Relaxed structures from a DFT study of Y on Al's site in Al7BN8 (Cm)

They can include metastable forms and reference structures, such as a clean host or a free molecule. Learned potentials proposed many of the starting structures, and made any amorphous part.

A periodic cell (Al104B15N120Y, charge -2), relaxed in r2SCAN:
240
Lattice="9.7746 -9.1373 5.2844 -9.7746 -9.1373 -5.2844 4.8652 -9.1373 -10.5552" pbc="T T T"
N -1.696 -20.106 -13.34
Al -0.051 -13.735 -13.166
Al 0.048 -22.845 -13.132
Al -4.902 -16.687 -13.087
Al 0.042 -16.712 -13.055
N -1.802 -16.998 -12.637
Al -2.307 -15.106 -12.352
N 0.87 -21.345 -12.282
N 0.638 -18.309 -12.283
N -4.202 -15.198 -12.282
N 0.847 -15.2 -12.254
B -2.554 -17.946 -11.881
N 2.996 -21.307 -10.662
N 2.983 -15.212 -10.663
N 3.084 -24.33 -10.55
Al -0.039 -18.265 -10.569
Al -4.876 -15.193 -10.566
Al -0.029 -12.16 -10.563
N -1.924 -12.1 -10.61
Al 0.127 -21.303 -10.546
N -1.968 -18.271 -10.498
N 3.121 -18.255 -10.536
N -1.768 -15.158 -10.523
Al 0.102 -15.194 -10.525
Al 4.874 -15.214 -10.544
N 3.126 -12.168 -10.544
Al 2.487 -19.748 -9.653
Al 2.474 -16.765 -9.654
Al 2.482 -10.679 -9.652
N 5.239 -25.919 -9.608
Al 2.481 -22.851 -9.64
N 5.504 -22.828 -9.63
N 0.604 -19.754 -9.641
N 5.484 -19.804 -9.623
N 0.588 -16.761 -9.645
N -4.287 -16.687 -9.615
N 5.484 -16.714 -9.629
Al -2.403 -16.628 -9.585
N -4.283 -13.694 -9.639
Al -2.401 -13.675 -9.641
N 0.61 -13.651 -9.632
Al 2.488 -13.655 -9.649
N 5.499 -13.716 -9.631
N 0.607 -10.666 -9.636
N 5.52 -10.623 -9.644
Al 0.069 -19.794 -7.865
Al 0.068 -16.715 -7.861
Al 4.938 -16.738 -7.855
Al 9.825 -16.737 -7.853
Al -4.819 -13.676 -7.865
Al 0.07 -13.684 -7.86
Al 4.958 -13.673 -7.854
N -6.739 -10.835 -7.876
Al -4.825 -10.652 -7.86
Al 0.064 -10.624 -7.862
N 3.04 -22.952 -7.803
Al 4.981 -22.815 -7.849
N 7.905 -19.824 -7.778
Al 9.812 -19.807 -7.849
Al 4.935 -19.744 -7.848
N 3.018 -19.642 -7.805
N 3.018 -16.856 -7.808
N -1.849 -16.584 -7.766
N 7.914 -16.622 -7.794
N 7.908 -13.925 -7.776
N -1.848 -13.802 -7.789
N 3.043 -13.56 -7.817
N 3.074 -10.727 -7.828
Al 5.024 -10.635 -7.845
N -1.846 -10.498 -7.785
N 2.986 -7.457 -7.759
N 7.85 -22.448 -7.664
N 0.66 -21.302 -6.998
Al 2.502 -21.307 -6.997
N 10.397 -21.333 -7
N 5.657 -21.248 -6.99
B 7.323 -21.216 -6.96
N 0.807 -18.254 -7.023
B 2.439 -18.255 -7.01
N 10.57 -18.27 -7.01
N 5.523 -18.236 -6.979
Al 7.367 -18.228 -6.959
N -4.064 -15.2 -7.007
B -2.429 -15.2 -6.98
N 0.658 -15.202 -7
Al 2.501 -15.2 -6.992
N 5.693 -15.22 -7.015
B 7.351 -15.234 -7.016
N 10.421 -15.226 -6.996
Al 7.404 -12.256 -7.006
B -7.304 -12.238 -7.04
N -4.224 -12.165 -7.006
Al -2.384 -12.155 -6.978
N 5.555 -12.166 -6.987
N 0.824 -12.148 -7.031
B 2.473 -12.134 -7.012
N -4.038 -9.108 -7.042
B -2.423 -9.109 -7.008
N 0.651 -9.121 -6.985
Al 2.488 -9.126 -6.968
N 5.705 -9.071 -6.914
N -6.781 -12.277 -5.511
N 2.977 -12.125 -5.501
N 2.963 -18.255 -5.411
N 12.714 -18.283 -5.422
N -1.905 -15.208 -5.389
N 7.885 -15.232 -5.388
N -6.516 -9.363 -5.404
N -1.898 -9.105 -5.392
N 2.987 -6.076 -5.405
N 3.12 -21.313 -5.272
Al 0.113 -18.266 -5.271
Al 14.602 -18.295 -5.283
Al 4.865 -18.243 -5.267
Al -0.006 -15.206 -5.283
N 3.135 -15.201 -5.264
Al 5.02 -15.203 -5.256
Al 9.781 -15.225 -5.269
Al -4.881 -12.174 -5.283
N -1.721 -12.179 -5.264
Al 0.148 -12.167 -5.266
Al 4.877 -12.181 -5.276
N 8.026 -12.165 -5.257
Al -4.693 -9.19 -5.286
Al -0.002 -9.114 -5.266
Al 0.094 -6.081 -5.251
Al 4.997 -21.282 -5.247
Al 9.894 -18.254 -5.245
N 8.012 -18.235 -5.232
N 3.109 -9.118 -5.233
Al 4.967 -9.118 -5.18
Al -7.223 -10.77 -4.457
N 0.604 -19.808 -4.369
Al 2.483 -19.826 -4.398
Al -2.4 -16.77 -4.372
N 0.595 -16.718 -4.375
Al 2.473 -16.696 -4.393
Al 12.305 -16.709 -4.36
N -4.267 -13.672 -4.353
Al -2.379 -13.653 -4.357
N 0.634 -13.718 -4.375
N 5.562 -13.669 -4.395
Al 7.414 -13.672 -4.374
Al 2.521 -13.646 -4.435
N -4.166 -10.706 -4.393
Al -2.33 -10.685 -4.367
Al -2.446 -7.57 -4.356
Al 2.487 -7.616 -4.355
N 0.606 -4.536 -4.363
Al 2.489 -4.533 -4.385
N 5.483 -19.734 -4.348
Al 7.366 -19.713 -4.332
N 5.479 -16.75 -4.34
Al 7.37 -16.751 -4.346
N 10.408 -16.715 -4.345
N 10.375 -13.713 -4.347
N 5.457 -10.686 -4.325
Al 7.34 -10.726 -4.309
N 0.617 -10.623 -4.349
Al 2.502 -10.628 -4.341
N -4.36 -7.608 -4.348
N 0.61 -7.615 -4.349
Y -7.182 -7.661 -4.207
N 3.195 -13.359 -2.801
Al 0.031 -16.805 -2.607
Al 4.946 -16.703 -2.558
Al 9.852 -16.741 -2.572
Al 0.135 -13.695 -2.587
Al 9.837 -13.677 -2.57
Al 4.978 -13.63 -2.621
Al -4.769 -10.712 -2.635
Al 0.091 -10.666 -2.563
Al 0.055 -7.592 -2.575
Al 4.946 -7.593 -2.557
Al 0.065 -4.578 -2.583
N 3.036 -4.464 -2.558
N -1.863 -16.88 -2.531
N 7.933 -16.844 -2.51
N 2.993 -16.678 -2.541
N -1.796 -13.586 -2.526
N 7.932 -13.563 -2.511
N -1.814 -10.782 -2.513
N 7.932 -10.773 -2.494
Al 4.926 -10.637 -2.546
N 3.016 -10.422 -2.478
N 3.039 -7.699 -2.518
N -1.861 -7.485 -2.524
N -1.839 -4.686 -2.521
N 0.796 -15.3 -1.755
N 0.819 -3.055 -1.751
Al 2.499 -18.375 -1.749
N 0.655 -18.293 -1.723
Al -2.383 -15.217 -1.721
N 5.523 -15.178 -1.72
Al 7.363 -15.199 -1.695
N 10.579 -15.204 -1.716
B 12.211 -15.217 -1.7
B -2.398 -12.191 -1.705
N 0.679 -12.18 -1.701
Al 2.528 -12.112 -1.696
N 5.749 -12.138 -1.713
B 7.343 -12.149 -1.688
Al -2.39 -9.143 -1.707
N 0.813 -9.113 -1.731
B 2.46 -9.116 -1.722
N 5.541 -9.111 -1.708
Al 7.38 -9.118 -1.697
B -2.432 -6.066 -1.704
N 0.655 -6.083 -1.711
Al 2.496 -6.08 -1.701
Al -2.408 -3.05 -1.711
B 2.329 -15.556 -1.636
N 2.972 -15.119 -0.428
N 7.884 -12.168 -0.103
N 2.98 -9.125 -0.105
Al 0.082 -15.208 0.028
Al 4.826 -15.179 0.019
N 7.991 -15.22 0.039
Al 0.037 -12.183 0.019
Al 5.005 -12.164 0.027
Al 9.77 -12.174 0.002
Al 0.135 -9.124 0.024
Al 4.874 -9.123 0.01
N 8.014 -9.125 0.028
N 3.14 -6.102 0.023
Al 5.013 -6.076 0.031
Al 0.138 -3.038 0.017
N 3.136 -12.187 0.055
N 5.51 -13.692 0.916
Al 7.369 -13.718 0.927
Al 2.504 -10.69 0.938
N 5.499 -10.614 0.928
Al 7.374 -10.62 0.918
Al 2.5 -7.584 0.922
N 5.5 -7.625 0.923
Al 2.516 -4.611 0.919
Al 2.568 -13.762 0.99
Al 9.835 -10.667 2.695
N 7.921 -10.539 2.755
B 7.323 -9.143 3.565

A periodic cell (Al41B6N48Y, charge +3, net moment 1 μB), relaxed in HSE06:
96
Lattice="9.7657 0 0.0055 4.8829 -9.1373 0.0027 -0.0177 0 -10.5579" pbc="T T T"
N 8.042 -3.055 -10.508
Al 9.922 -3.032 -10.541
Al 12.289 -7.647 -9.893
Al 7.385 -4.615 -9.766
N 10.326 -7.548 -9.675
Al 2.516 -4.604 -9.66
N 10.44 -4.568 -9.664
Al 7.375 -1.567 -9.675
Al 2.493 -1.527 -9.682
N 5.381 -7.599 -9.648
N 5.499 -4.523 -9.625
N 5.518 -1.538 -9.619
N 10.378 -1.47 -9.609
Y 7.608 -7.53 -9.377
N 8.107 -5.358 -8.199
N 12.624 -7.795 -8.056
Al 4.659 -7.465 -7.974
Al 10.746 -7.488 -7.881
Al 9.808 -4.657 -7.942
Al 4.983 -4.504 -7.856
Al 9.789 -1.572 -7.881
Al 5.011 -1.468 -7.869
N 3.059 -4.649 -7.727
N 7.88 -1.729 -7.739
N 3.1 -1.448 -7.713
N 6.76 -8.465 -7.241
N 5.466 -8.959 -7.069
N 10.404 -9.069 -6.99
N 5.4 -6.061 -6.999
N 10.368 -3.075 -7.037
N 5.746 -2.975 -6.957
Al 7.4 -0.088 -6.965
Al 7.195 -6.094 -6.867
N 10.735 -5.93 -6.912
Al 2.45 -3.053 -6.943
B 7.205 -2.669 -6.752
B 12.178 -5.622 -6.715
B 2.782 -0.373 -6.737
N 12.748 -5.995 -5.358
N 7.844 -2.993 -5.428
N 8 -6.106 -5.269
Al 9.758 -3.02 -5.295
N 3.076 -0.111 -5.322
Al 4.945 -9.104 -5.188
Al 9.855 -9.124 -5.229
N 12.866 -9.11 -5.246
Al 4.861 -6.054 -5.24
Al 9.875 -6.06 -5.232
N 3.103 -3.038 -5.238
Al 4.97 -3.027 -5.206
N 5.512 -7.572 -4.381
N 10.384 -7.6 -4.366
N 5.501 -4.567 -4.365
Al 7.364 -4.574 -4.373
N 10.357 -4.5 -4.365
N 10.383 -1.52 -4.379
Al 7.389 -7.601 -4.345
Al 12.248 -7.599 -4.347
Al 2.468 -4.477 -4.281
Al 2.493 -1.601 -4.274
N 5.521 -1.497 -4.337
Al 7.38 -1.459 -4.297
Al 4.983 -7.603 -2.577
Al 9.858 -7.589 -2.579
N 7.947 -7.498 -2.563
N 7.933 -4.648 -2.599
Al 4.983 -4.528 -2.574
Al 9.835 -4.545 -2.586
Al 4.966 -1.526 -2.554
Al 9.865 -1.495 -2.566
N 12.835 -7.723 -2.545
N 3.064 -4.393 -2.501
N 3.051 -1.67 -2.494
N 7.954 -1.391 -2.522
N 10.633 -9.127 -1.765
N 5.729 -6.063 -1.783
B 7.372 -6.055 -1.798
N 10.469 -6.063 -1.774
B 7.372 -0.035 -1.761
N 5.58 -9.119 -1.727
Al 7.417 -9.129 -1.698
Al 12.298 -6.057 -1.741
B 2.481 -3.035 -1.713
N 5.579 -3.027 -1.701
Al 7.417 -3.042 -1.702
N 10.619 -3.024 -1.736
N 7.913 -5.988 -0.374
N 7.879 -0.065 -0.228
Al 9.803 -6.009 -0.078
N 3.01 -3.06 -0.1
Al 4.904 -9.115 -0.021
Al 5.036 -6.065 -0.028
N 12.922 -6.069 -0.012
Al 4.901 -3.03 0
N 3.227 -0.117 -0.017
Al 5.069 -0.022 -0.021

A periodic cell (Al41B6N48Y, charge +2), relaxed in HSE06:
96
Lattice="9.7657 0 0.0055 4.8829 -9.1373 0.0027 -0.0177 0 -10.5579" pbc="T T T"
Al 4.882 -3.035 -10.552
N 8.033 -3.064 -10.5
Al 9.913 -3.038 -10.538
Al 12.307 -7.647 -9.884
N 5.359 -7.603 -9.672
N 10.333 -7.553 -9.68
Al 7.384 -4.636 -9.749
N 10.423 -4.574 -9.658
Al 7.375 -1.576 -9.66
Al 2.495 -1.522 -9.67
Al 2.503 -4.602 -9.646
N 5.495 -4.528 -9.623
N 5.517 -1.544 -9.611
N 10.38 -1.474 -9.628
Y 7.598 -7.573 -9.414
N 8.081 -5.42 -8.19
N 12.64 -7.797 -8.051
Al 4.706 -7.51 -7.958
Al 10.752 -7.488 -7.884
Al 9.767 -4.667 -7.936
Al 4.981 -1.455 -7.864
Al 9.831 -1.523 -7.88
Al 4.992 -4.512 -7.848
N 3.053 -4.636 -7.727
N 7.893 -1.723 -7.739
N 3.073 -1.426 -7.71
N 6.876 -8.284 -7.299
N 10.406 -9.065 -6.986
N 5.495 -8.972 -7.039
N 5.375 -6.06 -6.997
N 10.354 -3.07 -7.048
N 5.74 -2.962 -6.961
Al 7.405 -0.088 -6.959
Al 7.171 -6.312 -6.881
N 10.728 -5.928 -6.913
Al 2.44 -3.033 -6.945
B 7.203 -2.66 -6.758
B 2.739 -0.271 -6.758
B 12.172 -5.615 -6.72
N 12.74 -5.991 -5.358
N 7.84 -2.985 -5.432
N 7.994 -6.109 -5.277
Al 9.755 -3.016 -5.304
N 3.067 -0.117 -5.307
Al 4.974 -9.085 -5.215
Al 9.837 -9.127 -5.23
N 12.875 -9.109 -5.241
Al 9.86 -6.063 -5.235
Al 4.857 -6.049 -5.249
N 3.098 -3.042 -5.241
Al 4.966 -3.022 -5.213
N 5.51 -7.558 -4.373
Al 7.389 -7.605 -4.356
N 10.386 -7.602 -4.366
Al 12.25 -7.601 -4.351
N 5.493 -4.56 -4.369
Al 7.358 -4.583 -4.403
N 10.35 -4.5 -4.369
N 10.374 -1.52 -4.381
Al 2.461 -4.476 -4.287
Al 2.487 -1.599 -4.288
N 5.522 -1.496 -4.337
Al 7.383 -1.454 -4.3
Al 4.983 -7.603 -2.582
Al 9.853 -7.592 -2.582
N 7.944 -7.503 -2.566
N 7.926 -4.637 -2.617
Al 4.98 -4.527 -2.579
Al 9.825 -4.549 -2.592
Al 4.962 -1.532 -2.559
Al 9.864 -1.5 -2.575
N 12.834 -7.718 -2.542
N 3.059 -4.395 -2.504
N 3.047 -1.682 -2.5
N 7.95 -1.392 -2.517
N 10.63 -9.132 -1.767
N 5.721 -6.061 -1.782
N 10.461 -6.066 -1.776
B 7.365 -6.05 -1.799
B 7.365 -0.045 -1.757
N 5.576 -9.124 -1.736
Al 12.291 -6.056 -1.739
B 2.475 -3.039 -1.712
N 5.573 -3.028 -1.697
Al 7.412 -3.049 -1.697
N 10.61 -3.031 -1.736
Al 2.531 -0.001 -1.717
N 7.909 -5.98 -0.386
N 7.874 -0.072 -0.226
Al 9.793 -6.015 -0.076
N 3.006 -3.063 -0.095
Al 4.901 -9.124 -0.031
Al 5.022 -6.061 -0.029
N 12.908 -6.061 -0.011
N 3.239 -0.14 -0.043
Al 5.079 -0.028 -0.018

A periodic cell (Al41B6N48Y, charge +1, net moment 1 μB), relaxed in HSE06:
96
Lattice="9.7657 0 0.0055 4.8829 -9.1373 0.0027 -0.0177 0 -10.5579" pbc="T T T"
N 8.022 -3.015 -10.523
Al 9.904 -3.03 -10.543
Al 7.384 -4.565 -9.769
Al 2.529 -4.586 -9.661
N 10.453 -4.561 -9.686
Al 2.473 -1.52 -9.673
N 5.347 -7.622 -9.62
N 10.271 -7.565 -9.615
Al 12.24 -7.566 -9.648
N 5.498 -4.541 -9.646
N 5.49 -1.554 -9.612
Al 7.352 -1.555 -9.631
N 10.349 -1.479 -9.626
Y 7.542 -7.478 -9.491
N 8.116 -5.223 -8.228
Al 9.855 -4.69 -7.946
Al 5.003 -4.582 -7.86
Al 4.907 -1.493 -7.863
Al 4.892 -7.615 -7.838
Al 9.963 -7.614 -7.771
N 12.76 -7.481 -7.777
N 3.08 -4.709 -7.796
Al 9.834 -1.569 -7.849
N 2.996 -1.442 -7.786
N 7.884 -1.642 -7.732
N 8.003 -7.945 -7.356
N 5.547 -6.111 -6.985
N 10.663 -6.092 -6.973
B 12.244 -6.086 -6.961
Al 2.455 -3.104 -6.999
N 10.36 -3.129 -7.042
N 5.737 -2.988 -6.98
N 0.801 -0.037 -7.002
N 5.56 -0.033 -6.963
Al 12.267 -9.092 -6.934
Al 7.373 -6.161 -6.9
B 2.433 -0.128 -6.913
B 7.19 -2.618 -6.773
N 12.759 -6.087 -5.383
N 7.826 -2.962 -5.435
Al 4.877 -6.09 -5.264
N 3.105 -3.049 -5.277
Al 9.754 -3.041 -5.31
N 2.969 -0.048 -5.347
Al 4.878 -0.007 -5.251
Al 5.007 -9.135 -5.239
N 12.899 -9.116 -5.225
N 8.03 -6.053 -5.223
Al 9.911 -6.072 -5.243
Al 4.965 -3.032 -5.229
N 5.504 -7.586 -4.361
Al 7.378 -7.575 -4.357
N 10.378 -7.635 -4.365
N 5.482 -4.576 -4.374
Al 7.348 -4.551 -4.396
Al 2.492 -4.534 -4.365
N 10.378 -4.516 -4.376
N 10.355 -1.557 -4.36
Al 12.26 -7.627 -4.341
Al 2.464 -1.6 -4.337
N 5.493 -1.498 -4.336
Al 7.367 -1.432 -4.299
Al 4.965 -7.616 -2.579
Al 9.838 -7.593 -2.588
N 7.924 -7.482 -2.553
N 7.921 -4.617 -2.612
Al 9.837 -4.55 -2.605
Al 4.96 -4.538 -2.584
Al 4.943 -1.527 -2.562
Al 9.846 -1.5 -2.567
N 12.813 -7.74 -2.508
N 3.046 -4.422 -2.532
N 3.029 -1.673 -2.531
N 7.93 -1.363 -2.492
N 5.704 -6.071 -1.764
N 10.448 -6.073 -1.772
B 7.363 -6.042 -1.817
N 5.547 -9.124 -1.705
N 10.604 -9.122 -1.748
B 12.22 -9.122 -1.717
Al 12.276 -6.075 -1.726
B 2.464 -3.043 -1.732
N 5.556 -3.031 -1.711
Al 7.395 -3.02 -1.704
N 10.598 -3.032 -1.742
Al 2.506 -0.007 -1.724
N 7.93 -5.93 -0.407
N 12.705 -9.133 -0.105
Al 9.816 -6.008 -0.062
N 3 -3.053 -0.141
Al 14.615 -9.125 0.007
Al 4.976 -6.079 -0.005
N 12.876 -6.085 0.006
Al 4.888 -3.037 -0.003
N 3.205 -0.112 -0.046
Al 5.054 -0.026 -0.001

A periodic cell (Al41B6N48Y), relaxed in HSE06:
96
Lattice="9.7657 0 0.0055 4.8829 -9.1373 0.0027 -0.0177 0 -10.5579" pbc="T T T"
Al 4.924 -6.077 -10.548
N 12.821 -6.088 -10.548
N 8.023 -3.002 -10.541
Al 9.895 -3.035 -10.538
Al 7.372 -4.486 -9.669
Al 2.508 -1.571 -9.673
Y 7.446 -7.657 -9.612
N 5.255 -7.641 -9.63
N 10.276 -7.589 -9.627
Al 12.235 -7.583 -9.639
Al 2.475 -4.609 -9.641
N 5.486 -4.556 -9.64
N 10.371 -4.577 -9.626
N 5.515 -1.58 -9.621
Al 7.375 -1.554 -9.629
N 10.387 -1.481 -9.642
Al 4.96 -4.588 -7.859
Al 9.833 -4.557 -7.853
Al 4.955 -1.526 -7.857
Al 9.865 -1.522 -7.854
Al 4.874 -7.6 -7.828
Al 9.887 -7.636 -7.778
N 12.735 -7.484 -7.769
N 3.039 -4.712 -7.802
N 7.917 -4.461 -7.805
N 7.94 -1.654 -7.795
N 3.045 -1.404 -7.812
N 8.009 -7.768 -7.509
N 5.714 -9.116 -7.001
N 5.542 -6.102 -6.993
N 10.594 -6.073 -6.993
B 12.205 -6.092 -6.979
Al 2.505 -3.053 -6.999
N 5.718 -3.056 -7.017
B 7.337 -3.044 -6.993
N 10.43 -3.044 -6.999
N 5.56 -0.04 -6.97
Al 7.385 -0.025 -6.963
B 7.365 -9.098 -6.896
Al 7.387 -6.085 -6.908
N 12.746 -6.099 -5.4
N 7.86 -3.042 -5.422
Al 4.878 -6.095 -5.272
N 3.139 -3.062 -5.279
Al 5.012 -3.048 -5.266
Al 9.759 -3.049 -5.289
N 2.969 -0.039 -5.334
Al 4.872 -0.016 -5.264
N 8.016 -6.069 -5.197
Al 9.89 -6.087 -5.24
Al 0.139 0 -5.248
N 8.029 -0.001 -5.248
Al 12.262 -7.652 -4.364
N 5.502 -7.587 -4.351
N 10.379 -7.645 -4.363
N 5.487 -4.592 -4.362
Al 7.364 -4.574 -4.368
Al 2.5 -4.544 -4.381
N 10.388 -4.535 -4.365
Al 2.482 -1.599 -4.371
N 10.368 -1.56 -4.356
N 5.505 -1.512 -4.357
Al 7.383 -1.491 -4.368
Al 7.383 -7.582 -4.339
Al 4.975 -7.62 -2.572
Al 9.836 -7.609 -2.585
Al 4.958 -4.551 -2.583
N 7.917 -4.647 -2.561
Al 9.835 -4.57 -2.596
N 3.033 -1.714 -2.56
Al 4.951 -1.547 -2.587
Al 9.844 -1.516 -2.578
N 12.818 -7.748 -2.52
N 7.926 -7.496 -2.506
N 3.043 -4.449 -2.536
N 7.93 -1.383 -2.524
N 10.436 -6.089 -1.753
Al 2.515 -0.061 -1.763
N 5.73 -0.005 -1.774
N 5.707 -6.074 -1.728
Al 12.265 -6.095 -1.728
B 7.359 -6.002 -1.729
B 2.463 -3.075 -1.744
N 10.598 -3.053 -1.737
N 5.551 -3.043 -1.712
Al 7.391 -3.023 -1.705
N 0.67 -0.003 -1.71
B 7.336 -0.005 -1.747
N 7.93 -5.896 -0.264
N 2.988 -3.107 -0.142
N 3.254 -0.228 -0.116
N 7.808 -0.006 -0.136
Al 9.802 -6.039 -0.039
Al 4.884 -3.055 -0.001
Al 5.091 -0.056 -0.013
Al 9.701 -0.016 -0.012

A periodic cell (Al41B6N48Y, charge -1, net moment 1 μB), relaxed in HSE06:
96
Lattice="9.7657 0 0.0055 4.8829 -9.1373 0.0027 -0.0177 0 -10.5579" pbc="T T T"
Al 4.945 -6.074 -10.55
N 12.838 -6.085 -10.541
Al 4.888 -3.061 -10.549
N 8.027 -3.022 -10.527
Al 9.897 -3.036 -10.532
Al 2.518 -1.556 -9.67
N 5.259 -7.638 -9.627
Y 7.456 -7.629 -9.593
N 10.309 -7.601 -9.628
Al 12.249 -7.584 -9.633
Al 2.484 -4.607 -9.633
N 5.51 -4.561 -9.636
N 10.384 -4.566 -9.622
Al 7.423 -4.546 -9.623
N 5.523 -1.578 -9.617
Al 7.386 -1.561 -9.62
N 10.394 -1.484 -9.639
Al 4.985 -4.576 -7.855
Al 9.797 -4.569 -7.857
Al 4.954 -1.512 -7.851
Al 4.894 -7.6 -7.823
Al 9.849 -7.609 -7.788
N 12.754 -7.469 -7.76
N 3.055 -4.715 -7.796
N 7.945 -1.603 -7.791
Al 9.864 -1.524 -7.848
N 3.048 -1.439 -7.809
N 7.896 -4.305 -7.728
N 7.99 -7.855 -7.466
N 5.709 -9.133 -6.987
Al 12.268 -9.133 -6.955
N 5.572 -6.097 -7.004
Al 7.441 -6.071 -7.002
N 10.611 -6.069 -6.987
B 12.22 -6.089 -6.983
Al 2.506 -3.068 -6.993
N 10.431 -3.052 -6.995
N 5.708 -3.028 -7.004
B 7.348 -3.011 -6.98
N 5.559 -0.017 -6.971
B 7.364 -9.126 -6.88
N 12.766 -6.095 -5.394
N 7.864 -3.006 -5.394
Al 4.902 -6.089 -5.286
N 3.136 -3.063 -5.266
Al 5.011 -3.035 -5.262
Al 9.76 -3.046 -5.284
N 2.972 -0.061 -5.313
Al 4.872 -0.006 -5.265
N 12.909 -9.129 -5.233
N 8.022 -6.062 -5.24
Al 9.894 -6.083 -5.245
Al 0.136 -0.003 -5.243
N 5.509 -7.585 -4.359
Al 7.393 -7.579 -4.374
N 10.388 -7.636 -4.359
Al 12.27 -7.639 -4.358
N 5.494 -4.584 -4.369
Al 7.373 -4.565 -4.4
Al 2.507 -4.547 -4.375
N 10.396 -4.536 -4.358
Al 2.483 -1.603 -4.351
N 10.37 -1.559 -4.345
N 5.503 -1.5 -4.346
Al 7.383 -1.48 -4.349
Al 4.982 -7.616 -2.579
Al 9.84 -7.604 -2.58
N 7.921 -4.64 -2.595
Al 9.838 -4.574 -2.588
Al 4.963 -4.548 -2.589
Al 4.956 -1.542 -2.575
Al 9.848 -1.516 -2.568
N 12.825 -7.743 -2.516
N 7.932 -7.503 -2.547
N 3.047 -4.447 -2.531
N 3.037 -1.714 -2.542
N 7.934 -1.381 -2.507
B 7.366 -5.996 -1.764
Al 2.525 -0.044 -1.754
N 5.74 -0.002 -1.768
N 5.56 -9.136 -1.71
N 5.705 -6.07 -1.748
N 10.441 -6.088 -1.736
Al 12.27 -6.093 -1.716
B 2.475 -3.07 -1.731
N 10.603 -3.052 -1.732
N 5.559 -3.044 -1.71
Al 7.4 -3.038 -1.694
B 7.347 -0.009 -1.734
N 7.925 -5.896 -0.347
N 3.003 -3.103 -0.137
N 3.265 -0.211 -0.111
N 7.828 -0.01 -0.135
Al 9.779 -6.041 -0.009
Al 5.095 -0.051 -0.006
Al 9.722 -0.013 -0.007

A periodic cell (Al41B6N48Y, charge -2), relaxed in HSE06:
96
Lattice="9.7657 0 0.0055 4.8829 -9.1373 0.0027 -0.0177 0 -10.5579" pbc="T T T"
Al 4.957 -6.085 -10.534
Al 9.723 -6.054 -10.517
N 12.846 -6.111 -10.533
Al 4.9 -3.072 -10.543
N 8.035 -3.075 -10.508
Al 9.899 -3.059 -10.522
Al 2.536 -1.642 -9.744
N 5.587 -1.592 -9.65
N 5.274 -7.654 -9.613
Y 7.467 -7.644 -9.55
N 10.306 -7.631 -9.618
Al 12.241 -7.606 -9.623
Al 2.506 -4.619 -9.624
N 5.506 -4.571 -9.623
Al 7.449 -4.628 -9.555
N 10.412 -4.572 -9.617
Al 7.428 -1.586 -9.613
N 10.403 -1.494 -9.641
N 3.165 -1.854 -8.063
Al 9.747 -4.618 -7.868
Al 4.953 -1.57 -7.901
Al 4.882 -7.584 -7.815
Al 9.798 -7.584 -7.783
N 12.753 -7.501 -7.751
N 3.057 -4.823 -7.774
Al 4.986 -4.567 -7.841
N 7.981 -1.553 -7.78
Al 9.911 -1.535 -7.834
N 7.878 -4.192 -7.671
N 7.938 -7.915 -7.412
Al 7.478 -6.013 -7.108
Al 12.23 -9.136 -6.953
N 5.584 -6.095 -7.002
N 10.627 -6.091 -6.967
B 12.228 -6.115 -6.99
Al 2.503 -3.17 -7.032
N 10.426 -3.084 -6.99
N 5.728 -3.018 -6.977
N 5.512 -0.036 -6.994
N 5.703 -9.104 -6.912
B 7.345 -2.972 -6.941
B 7.209 -8.851 -6.631
N 12.774 -6.113 -5.377
N 7.862 -2.981 -5.351
Al 4.907 -6.088 -5.288
N 8.01 -6.056 -5.277
N 3.118 -3.072 -5.281
Al 9.753 -3.058 -5.285
Al 4.992 -3.03 -5.265
N 2.928 -0.032 -5.261
Al 4.853 -0.002 -5.28
N 12.865 -9.13 -5.215
Al 9.882 -6.086 -5.248
Al 0.075 -0.005 -5.19
N 10.367 -7.639 -4.352
Al 2.5 -4.563 -4.385
N 5.489 -4.579 -4.371
Al 7.368 -4.562 -4.415
Al 2.456 -1.622 -4.356
N 5.494 -7.582 -4.341
Al 12.249 -7.635 -4.344
Al 7.377 -7.531 -4.339
N 10.387 -4.547 -4.349
N 10.349 -1.567 -4.335
N 5.471 -1.492 -4.343
Al 7.355 -1.478 -4.322
Al 4.965 -7.624 -2.564
Al 9.835 -7.613 -2.565
N 7.91 -4.66 -2.605
Al 4.954 -4.56 -2.594
Al 9.827 -4.598 -2.578
N 3.04 -4.479 -2.554
N 3.028 -1.729 -2.56
Al 4.942 -1.553 -2.567
Al 9.84 -1.536 -2.554
N 12.815 -7.755 -2.507
N 7.929 -7.518 -2.548
N 7.927 -1.397 -2.489
B 7.353 -6.007 -1.764
Al 2.525 -0.059 -1.76
N 5.74 -0.014 -1.765
N 5.688 -6.081 -1.747
N 10.427 -6.103 -1.706
Al 12.258 -6.106 -1.7
B 2.48 -3.114 -1.743
N 5.557 -3.059 -1.717
Al 7.398 -3.069 -1.672
N 10.591 -3.073 -1.733
N 0.676 -0.01 -1.712
B 7.346 -0.025 -1.717
N 7.892 -5.937 -0.37
N 3.011 -3.158 -0.228
N 3.276 -0.235 -0.123
N 7.845 -0.022 -0.137
Al 5.104 -0.075 0
Al 9.732 -0.023 0.001
